Relaxed crystal structures

BeCN2 (Cmc21), relaxed in HSE06:
{"group": "Cmc2_1", "cell": {"a": 2.975, "b": 9.54, "c": 4.233}, "sites": [["Be", "4a", 0, 0.2149, 0], ["C", "4a", 0, 0.0626, 0.4986], ["N", "4a", 0, 0.0556, 0.1723], ["N", "4a", 0, 0.1918, 0.6144]]}

BeSiN2 (P-4m2), relaxed in HSE06:
{"group": "P-4m2", "cell": {"a": 2.864, "c": 4.012}, "sites": [["Be", "1a", 0, 0, 0], ["Si", "1c", 0.5, 0.5, 0.5], ["N", "2g", 0, 0.5, 0.2516]]}
